Relaxed structures: Fm-3m Pd(100) on P63mc InN(10-10)

8 cells of Pd(100) on 3 of InN(10-10), with [011] along [0001]; the film is strained by +3.8% and −3.6% in the plane and +0.0% along its normal. The learned potential PET-MAD placed the film on the substrate, for up to three pairs of terminations. DFT then relaxed up to 6 Å on each side of the interface, with the rest of the substrate held and the rest of the film rigid, and the same atoms of each slab alone.

The interface (In48N48Pd48), relaxed in r2SCAN+rVV10:
144
Lattice="0 5.723 0 -10.6212 0 0 0 0 48" pbc="T T F"
N -8.852 3.538 6.895
N -5.312 3.538 6.895
N -1.771 3.538 6.895
In -8.853 5.551 7.184
In -5.313 5.551 7.184
In -1.772 5.551 7.184
In -7.081 2.881 7.826
In -3.54 2.881 7.826
In 0 2.881 7.826
N -7.083 0.724 7.91
N -3.542 0.724 7.91
N -0.002 0.724 7.91
N -7.081 3.559 9.943
N -3.541 3.559 9.943
N -0.001 3.559 9.943
In -7.082 5.714 10.011
In -3.542 5.714 10.011
In -0.001 5.714 10.011
N -8.852 0.715 10.971
N -5.312 0.715 10.971
N -1.772 0.715 10.971
In -8.851 2.888 10.96
In -5.311 2.888 10.96
In -1.771 2.888 10.96
In -8.851 0.011 13.016
In -5.311 0.011 13.016
In -1.77 0.011 13.016
N -8.851 3.566 13.016
N -5.311 3.566 13.016
N -1.77 3.566 13.016
N -7.081 0.705 14.038
N -3.54 0.705 14.038
N 0 0.705 14.038
In -7.081 2.872 14.038
In -3.54 2.872 14.038
In 0 2.872 14.038
In -7.081 0.011 16.082
In -3.54 0.011 16.082
In 0 0.011 16.082
N -7.081 3.566 16.082
N -3.54 3.566 16.082
N 0 3.566 16.082
N -8.851 0.705 17.104
N -5.311 0.705 17.104
N -1.77 0.705 17.104
In -8.851 2.872 17.104
In -5.311 2.872 17.104
In -1.77 2.872 17.104
In -8.851 0.011 19.148
In -5.311 0.011 19.148
In -1.77 0.011 19.148
N -8.851 3.566 19.148
N -5.311 3.566 19.148
N -1.77 3.566 19.148
N -7.081 0.705 20.17
N -3.54 0.705 20.17
N 0 0.705 20.17
In -7.081 2.872 20.17
In -3.54 2.872 20.17
In 0 2.872 20.17
In -7.081 0.011 22.214
In -3.54 0.011 22.214
In 0 0.011 22.214
N -7.081 3.566 22.214
N -3.54 3.566 22.214
N 0 3.566 22.214
N -8.851 0.705 23.236
N -5.311 0.705 23.236
N -1.77 0.705 23.236
In -8.851 2.872 23.236
In -5.311 2.872 23.236
In -1.77 2.872 23.236
In -8.831 0.016 25.289
In -5.308 0.017 25.293
In -1.785 0.016 25.289
N -8.838 3.574 25.267
N -5.309 3.577 25.261
N -1.779 3.574 25.266
In -10.619 2.865 26.248
N -10.619 0.709 26.265
In -7.069 2.871 26.268
In -3.548 2.871 26.267
N -7.063 0.708 26.352
N -3.553 0.708 26.352
In -10.617 0.011 28.322
N -10.619 3.596 28.261
N -7.047 3.61 28.281
N -3.566 3.611 28.279
In -7.056 0.029 28.43
In -3.554 0.029 28.43
N -8.872 0.793 29.25
N -1.738 0.794 29.252
In -8.829 2.938 29.278
In -1.787 2.939 29.282
In -5.305 2.954 29.383
N -5.304 0.789 29.538
Pd -9.253 0.81 31.279
Pd -6.611 0.831 31.334
Pd -3.975 0.829 31.334
Pd -1.333 0.807 31.278
Pd -6.656 3.757 31.525
Pd -3.925 3.753 31.517
Pd -9.293 3.813 31.646
Pd -1.285 3.812 31.644
Pd -10.601 2.244 33.395
Pd -7.94 2.261 33.396
Pd -5.29 2.295 33.397
Pd -2.641 2.261 33.394
Pd -5.29 5.192 33.42
Pd -2.655 5.248 33.441
Pd -7.927 5.251 33.443
Pd -10.602 5.289 33.452
Pd -9.274 3.76 35.326
Pd -6.619 3.755 35.345
Pd -3.961 3.754 35.345
Pd -1.307 3.76 35.326
Pd -9.267 0.918 35.389
Pd -6.61 0.908 35.372
Pd -3.97 0.908 35.371
Pd -1.315 0.918 35.389
Pd -10.601 2.336 37.292
Pd -7.946 2.336 37.292
Pd -5.29 2.336 37.292
Pd -2.635 2.336 37.292
Pd -10.601 5.197 37.292
Pd -7.946 5.197 37.292
Pd -5.29 5.197 37.292
Pd -2.635 5.197 37.292
Pd -9.274 0.906 39.221
Pd -6.619 0.906 39.221
Pd -3.963 0.906 39.221
Pd -1.308 0.906 39.221
Pd -9.274 3.767 39.221
Pd -6.619 3.767 39.221
Pd -3.963 3.767 39.221
Pd -1.308 3.767 39.221
Pd -10.6 2.337 41.137
Pd -7.945 2.337 41.137
Pd -5.29 2.337 41.137
Pd -2.634 2.337 41.137
Pd -10.6 5.198 41.137
Pd -7.945 5.198 41.137
Pd -5.29 5.198 41.137
Pd -2.634 5.198 41.137

The strained slab of Fm-3m Pd(100) alone (Pd48), relaxed in r2SCAN+rVV10:
48
Lattice="0 5.723 0 -10.6212 0 0 0 0 23.04" pbc="T T F"
Pd -9.265 0.896 6.711
Pd -6.609 0.9 6.711
Pd -3.954 0.898 6.711
Pd -1.299 0.891 6.71
Pd -9.266 3.758 6.71
Pd -6.61 3.76 6.71
Pd -3.954 3.755 6.71
Pd -1.299 3.752 6.71
Pd -10.595 2.322 8.628
Pd -7.94 2.328 8.627
Pd -5.284 2.328 8.629
Pd -2.629 2.323 8.628
Pd -10.596 5.184 8.628
Pd -7.941 5.189 8.627
Pd -5.285 5.189 8.626
Pd -2.63 5.184 8.627
Pd -9.268 0.893 10.557
Pd -6.614 0.894 10.556
Pd -3.958 0.893 10.557
Pd -1.303 0.89 10.557
Pd -9.269 3.755 10.557
Pd -6.614 3.756 10.557
Pd -3.958 3.756 10.557
Pd -1.303 3.752 10.556
Pd -10.597 2.322 12.484
Pd -7.942 2.322 12.484
Pd -5.286 2.322 12.484
Pd -2.631 2.322 12.484
Pd -10.597 5.184 12.484
Pd -7.942 5.184 12.484
Pd -5.286 5.184 12.484
Pd -2.631 5.184 12.484
Pd -9.27 0.892 14.414
Pd -6.615 0.892 14.414
Pd -3.959 0.892 14.414
Pd -1.304 0.892 14.414
Pd -9.27 3.753 14.414
Pd -6.615 3.753 14.414
Pd -3.959 3.753 14.414
Pd -1.304 3.753 14.414
Pd -10.596 2.323 16.33
Pd -7.941 2.323 16.33
Pd -5.286 2.323 16.33
Pd -2.63 2.323 16.33
Pd -10.596 5.184 16.33
Pd -7.941 5.184 16.33
Pd -5.286 5.184 16.33
Pd -2.63 5.184 16.33
